Relaxed structures from a DFT study of atomic C adsorbed on Ru(10-15)

They can include metastable forms and reference structures, such as a clean host or a free molecule. Learned potentials proposed many of the starting structures, and made any amorphous part.

A slab (CRu80), relaxed in rev-vdW-DF2 with the first 40 atoms held:
81
Lattice="12.5651 0 0 -1.1695 10.7792 0 0 0 20" pbc="T T F"
Ru 6.883 0.747 6
Ru 6.591 3.442 6
Ru 6.299 6.136 6
Ru 6.006 8.831 6
Ru 0.308 0.034 6.134
Ru 0.016 2.728 6.134
Ru -0.276 5.423 6.134
Ru -0.569 8.118 6.134
Ru 4.544 1.856 6.803
Ru 4.252 4.551 6.803
Ru 3.96 7.246 6.803
Ru 3.667 9.941 6.803
Ru 10.535 1.143 6.937
Ru 10.242 3.838 6.937
Ru 9.95 6.533 6.937
Ru 9.657 9.227 6.937
Ru 2.498 0.271 7.607
Ru 2.205 2.966 7.607
Ru 1.913 5.661 7.607
Ru 1.621 8.355 7.607
Ru 8.196 2.252 7.741
Ru 7.903 4.947 7.741
Ru 7.611 7.642 7.741
Ru 7.318 10.337 7.741
Ru 0.159 1.381 8.411
Ru -0.134 4.075 8.411
Ru -0.426 6.77 8.411
Ru -0.718 9.465 8.411
Ru 6.149 0.667 8.544
Ru 5.857 3.362 8.544
Ru 5.564 6.057 8.544
Ru 5.272 8.752 8.544
Ru 10.385 2.49 9.214
Ru 10.092 5.185 9.214
Ru 9.8 7.88 9.214
Ru 9.508 10.574 9.214
Ru 3.81 1.777 9.348
Ru 3.518 4.471 9.348
Ru 3.225 7.166 9.348
Ru 2.933 9.861 9.348
Ru 8.332 0.904 10.006
Ru 8.042 3.604 9.996
Ru 7.763 6.295 10.008
Ru 7.458 8.985 9.996
Ru 1.767 0.195 10.123
Ru 1.476 2.882 10.123
Ru 1.181 5.587 10.109
Ru 0.889 8.27 10.109
Ru 5.999 2.016 10.799
Ru 5.71 4.712 10.797
Ru 5.419 7.405 10.798
Ru 5.126 10.098 10.797
Ru 11.994 1.302 10.923
Ru 11.686 3.994 10.934
Ru 11.378 6.687 10.937
Ru 11.1 9.384 10.934
Ru 3.92 0.431 11.645
Ru 3.63 3.118 11.645
Ru 3.341 5.82 11.642
Ru 3.045 8.503 11.642
Ru 9.341 5.095 11.734
Ru 9.046 7.807 11.733
Ru 9.612 2.425 11.784
Ru 8.736 10.473 11.786
Ru 1.6 1.537 12.343
Ru 1.323 4.251 12.313
Ru 0.978 6.922 12.327
Ru 0.741 9.602 12.314
Ru 7.508 0.816 12.488
Ru 7.247 3.518 12.471
Ru 6.964 6.21 12.471
Ru 6.663 8.901 12.472
C 10.668 1.157 13.009
Ru 11.905 2.716 13.148
Ru 11.6 5.328 13.087
Ru 11.304 8.064 13.087
Ru 11.042 10.681 13.148
Ru 5.302 1.948 13.233
Ru 5.021 4.637 13.229
Ru 4.731 7.33 13.231
Ru 4.423 10.016 13.226

A slab (CRu80), relaxed in rev-vdW-DF2 with the first 40 atoms held:
81
Lattice="12.5651 0 0 -1.1695 10.7792 0 0 0 20" pbc="T T F"
Ru 6.883 0.747 6
Ru 6.591 3.442 6
Ru 6.299 6.136 6
Ru 6.006 8.831 6
Ru 0.308 0.034 6.134
Ru 0.016 2.728 6.134
Ru -0.276 5.423 6.134
Ru -0.569 8.118 6.134
Ru 4.544 1.856 6.803
Ru 4.252 4.551 6.803
Ru 3.96 7.246 6.803
Ru 3.667 9.941 6.803
Ru 10.535 1.143 6.937
Ru 10.242 3.838 6.937
Ru 9.95 6.533 6.937
Ru 9.657 9.227 6.937
Ru 2.498 0.271 7.607
Ru 2.205 2.966 7.607
Ru 1.913 5.661 7.607
Ru 1.621 8.355 7.607
Ru 8.196 2.252 7.741
Ru 7.903 4.947 7.741
Ru 7.611 7.642 7.741
Ru 7.318 10.337 7.741
Ru 0.159 1.381 8.411
Ru -0.134 4.075 8.411
Ru -0.426 6.77 8.411
Ru -0.718 9.465 8.411
Ru 6.149 0.667 8.544
Ru 5.857 3.362 8.544
Ru 5.564 6.057 8.544
Ru 5.272 8.752 8.544
Ru 10.385 2.49 9.214
Ru 10.092 5.185 9.214
Ru 9.8 7.88 9.214
Ru 9.508 10.574 9.214
Ru 3.81 1.777 9.348
Ru 3.518 4.471 9.348
Ru 3.225 7.166 9.348
Ru 2.933 9.861 9.348
Ru 8.353 0.906 10.01
Ru 8.056 3.601 10.008
Ru 7.748 6.295 9.981
Ru 7.471 8.99 10.01
Ru 1.77 0.192 10.112
Ru 1.477 2.885 10.111
Ru 1.179 5.584 10.135
Ru 0.886 8.272 10.135
Ru 6.01 2.015 10.791
Ru 5.714 4.707 10.793
Ru 5.413 7.405 10.796
Ru 5.128 10.105 10.793
Ru 11.965 1.298 10.936
Ru 11.685 3.984 10.926
Ru 11.378 6.688 10.948
Ru 11.098 9.395 10.926
Ru 3.924 0.423 11.648
Ru 3.63 3.122 11.648
Ru 3.337 5.811 11.645
Ru 3.044 8.515 11.646
Ru 9.635 2.415 11.743
Ru 9.314 5.106 11.739
Ru 9.022 7.79 11.742
Ru 8.757 10.487 11.743
Ru 1.6 1.535 12.313
Ru 1.312 4.175 12.318
Ru 0.716 9.676 12.318
Ru 1.075 6.932 12.386
Ru 7.55 0.82 12.469
Ru 7.255 3.514 12.469
Ru 6.966 6.211 12.467
Ru 6.667 8.905 12.47
Ru 11.92 2.64 13.088
Ru 11.036 10.758 13.088
Ru 5.315 1.94 13.225
Ru 5.03 4.635 13.23
Ru 11.451 5.214 13.158
Ru 4.724 7.329 13.228
Ru 11.134 8.143 13.157
Ru 4.447 10.029 13.233
C -0.242 6.79 13.792
